Relaxed structures from a DFT study of the gas-phase oxidative addition Pt(CH3)2 + CH4 → PtH(CH3)3

They can include metastable forms and fragments. Learned potentials proposed many of the starting structures.

A free molecule (3 C, 10 H and 1 Pt atoms, singlet), relaxed in ωB97X-D3(BJ):
14
pbc="F F F"
Pt 0.353 -0.785 -0.383
C 1.537 0.649 0.331
H 1.795 0.466 1.382
H 2.451 0.584 -0.287
H 1.054 1.627 0.2
C -0.95 -0.856 1.123
H -1.637 -0.001 1.056
H -0.437 -0.885 2.092
H -1.496 -1.803 0.969
C -0.812 0.523 -1.557
H -0.245 0.904 -2.43
H -1.167 1.407 -0.997
H -1.712 0.019 -1.961
H 1.266 -1.85 0.464
